Relaxed structures: PdSe2

In PdSe2, one Pd atom in 8 was replaced by Ge, As or W. All runs used one cell of 24 atoms, in which the atoms and the lattice relaxed.

PdSe2 (Pa-3), relaxed in N12 (VASP):
{"group": "Pa-3", "cell": {"a": 6.177}, "sites": [["Pd", "4a", 0, 0, 0], ["Se", "8c", 0.1117, 0.6117, 0.8883]]}

Ge substituting for Pd in PdSe2 (Pa-3), 1 in 8, relaxed in r2SCAN (our DFT code):
{"group": "R-3", "cell": {"a": 8.917, "c": 21.703}, "sites": [["Ge", "3a", 0, 0, 0], ["Pd", "3b", 0, 0, 0.5], ["Pd", "9d", 0, 0.5, 0.5], ["Pd", "9e", 0, 0.5, 0], ["Se", "6c", 0, 0, 0.1943], ["Se", "6c", 0, 0, 0.3042], ["Se", "18f", 0.0192, 0.274, 0.0682], ["Se", "18f", 0.0196, 0.2591, 0.5654]]}

Ge substituting for Pd in PdSe2 (Pa-3), 1 in 8, relaxed in PBEsol (our DFT code):
{"group": "R-3", "cell": {"a": 8.793, "c": 21.423}, "sites": [["Ge", "3a", 0, 0, 0], ["Pd", "3b", 0, 0, 0.5], ["Pd", "9d", 0, 0.5, 0.5], ["Pd", "9e", 0, 0.5, 0], ["Se", "6c", 0, 0, 0.1922], ["Se", "6c", 0, 0, 0.3063], ["Se", "18f", 0.0144, 0.2564, 0.5648], ["Se", "18f", 0.0151, 0.2716, 0.0677]]}

Ge substituting for Pd in PdSe2 (Pa-3), 1 in 8, relaxed in N12 (VASP):
{"group": "R-3", "cell": {"a": 8.823, "c": 21.539}, "sites": [["Ge", "3a", 0, 0, 0], ["Pd", "3b", 0, 0, 0.5], ["Pd", "9d", 0, 0.5, 0.5], ["Pd", "9e", 0, 0.5, 0], ["Se", "6c", 0, 0, 0.1941], ["Se", "6c", 0, 0, 0.3047], ["Se", "18f", 0.0173, 0.2579, 0.5652], ["Se", "18f", 0.0187, 0.2738, 0.0683]]}

Ge substituting for Pd in PdSe2 (Pa-3), 1 in 8, relaxed in HSE06 (our DFT code):
{"group": "R-3", "cell": {"a": 8.899, "c": 21.553}, "sites": [["Ge", "3a", 0, 0, 0], ["Pd", "3b", 0, 0, 0.5], ["Pd", "9d", 0, 0.5, 0.5], ["Pd", "9e", 0, 0.5, 0], ["Se", "6c", 0, 0, 0.1943], ["Se", "6c", 0, 0, 0.3032], ["Se", "18f", 0.0197, 0.2577, 0.5659], ["Se", "18f", 0.0205, 0.2764, 0.069]]}

As substituting for Pd in PdSe2 (Pa-3), 1 in 8, relaxed in r2SCAN (our DFT code):
{"group": "R-3", "cell": {"a": 8.912, "c": 21.679}, "sites": [["As", "3a", 0, 0, 0], ["Pd", "3b", 0, 0, 0.5], ["Pd", "9d", 0, 0.5, 0.5], ["Pd", "9e", 0, 0.5, 0], ["Se", "6c", 0, 0, 0.1945], ["Se", "6c", 0, 0, 0.3045], ["Se", "18f", 0.0182, 0.2597, 0.5652], ["Se", "18f", 0.0201, 0.272, 0.0676]]}

As substituting for Pd in PdSe2 (Pa-3), 1 in 8, relaxed in PBEsol (our DFT code):
{"group": "R-3", "cell": {"a": 8.793, "c": 21.401}, "sites": [["As", "3a", 0, 0, 0], ["Pd", "3b", 0, 0, 0.5], ["Pd", "9d", 0, 0.5, 0.5], ["Pd", "9e", 0, 0.5, 0], ["Se", "6c", 0, 0, 0.1925], ["Se", "6c", 0, 0, 0.3066], ["Se", "18f", 0.0133, 0.2569, 0.5646], ["Se", "18f", 0.0149, 0.27, 0.0673]]}

As substituting for Pd in PdSe2 (Pa-3), 1 in 8, relaxed in N12 (VASP):
{"group": "R-3", "cell": {"a": 8.816, "c": 21.509}, "sites": [["As", "3a", 0, 0, 0], ["Pd", "3b", 0, 0, 0.5], ["Pd", "9d", 0, 0.5, 0.5], ["Pd", "9e", 0, 0.5, 0], ["Se", "6c", 0, 0, 0.1944], ["Se", "6c", 0, 0, 0.3052], ["Se", "18f", 0.0163, 0.2588, 0.5649], ["Se", "18f", 0.019, 0.2708, 0.0675]]}

As substituting for Pd in PdSe2 (Pa-3), 1 in 8, relaxed in HSE06 (our DFT code):
{"group": "R-3", "cell": {"a": 8.877, "c": 21.559}, "sites": [["As", "3a", 0, 0, 0], ["Pd", "3b", 0, 0, 0.5], ["Pd", "9d", 0, 0.5, 0.5], ["Pd", "9e", 0, 0.5, 0], ["Se", "6c", 0, 0, 0.195], ["Se", "6c", 0, 0, 0.3041], ["Se", "18f", 0.018, 0.2596, 0.5654], ["Se", "18f", 0.0218, 0.272, 0.0677]]}

W substituting for Pd in PdSe2 (Pa-3), 1 in 8, relaxed in r2SCAN (our DFT code):
{"group": "R-3", "cell": {"a": 8.823, "c": 21.365}, "sites": [["Pd", "3b", 0, 0, 0.5], ["Pd", "9d", 0, 0.5, 0.5], ["Pd", "9e", 0, 0.5, 0], ["Se", "6c", 0, 0, 0.1943], ["Se", "6c", 0, 0, 0.3055], ["Se", "18f", 0.006, 0.2542, 0.5634], ["Se", "18f", 0.0225, 0.2508, 0.0627], ["W", "3a", 0, 0, 0]]}

W substituting for Pd in PdSe2 (Pa-3), 1 in 8, relaxed in PBEsol (our DFT code):
{"group": "R-3", "cell": {"a": 8.717, "c": 21.065}, "sites": [["Pd", "3b", 0, 0, 0.5], ["Pd", "9d", 0, 0.5, 0.5], ["Pd", "9e", 0, 0.5, 0], ["Se", "6c", 0, 0, 0.1916], ["Se", "6c", 0, 0, 0.3069], ["Se", "18f", 0.001, 0.251, 0.5624], ["Se", "18f", 0.0172, 0.2505, 0.0626], ["W", "3a", 0, 0, 0]]}

W substituting for Pd in PdSe2 (Pa-3), 1 in 8, relaxed in N12 (VASP):
{"group": "R-3", "cell": {"a": 8.75, "c": 21.095}, "sites": [["Pd", "3b", 0, 0, 0.5], ["Pd", "9d", 0, 0.5, 0.5], ["Pd", "9e", 0, 0.5, 0], ["Se", "6c", 0, 0, 0.1931], ["Se", "6c", 0, 0, 0.3056], ["Se", "18f", 0.0052, 0.2542, 0.5631], ["Se", "18f", 0.0226, 0.2511, 0.0626], ["W", "3a", 0, 0, 0]]}

W substituting for Pd in PdSe2 (Pa-3), 1 in 8, relaxed in HSE06 (our DFT code):
{"group": "R-3", "cell": {"a": 8.8, "c": 21.2}, "sites": [["Pd", "3b", 0, 0, 0.5], ["Pd", "9d", 0, 0.5, 0.5], ["Pd", "9e", 0, 0.5, 0], ["Se", "6c", 0, 0, 0.1945], ["Se", "6c", 0, 0, 0.3053], ["Se", "18f", 0.0068, 0.2558, 0.5639], ["Se", "18f", 0.0268, 0.2521, 0.0631], ["W", "3a", 0, 0, 0]]}
